Relaxed surfaces of ReSi2 (I4/mmm)

Miller indices refer to the conventional cell with roughly a = 3.2 Å, c = 7.8 Å. A slab's termination, or an adsorbate's site, needn't be the most stable one. Unless it was free, the lattice is the bulk crystal's, which may come from another functional.

A (110) slab (7 Re and 14 Si atoms), relaxed in r2SCAN with the first 9 atoms held:
21
Lattice="4.4869 0 0 -2.2415 3.8868 0 0 0 27.9863" pbc="T T F"
Re 0 0 11.749
Si 2.256 1.289 11.749
Si -0.011 2.598 11.749
Si 3.353 0.655 13.993
Re 1.123 1.943 13.993
Si -1.108 3.232 13.993
Re 0 0 16.238
Si 2.256 1.289 16.238
Si -0.011 2.598 16.238
Si 2.214 1.313 7.052
Si 0.031 2.574 7.052
Re 0 0 7.453
Si 3.357 0.653 9.443
Si -1.112 3.234 9.443
Re 1.123 1.943 9.633
Re 1.123 1.943 18.353
Si 3.357 0.653 18.543
Si -1.112 3.234 18.543
Re 0 0 20.533
Si 2.214 1.313 20.934
Si 0.031 2.574 20.934
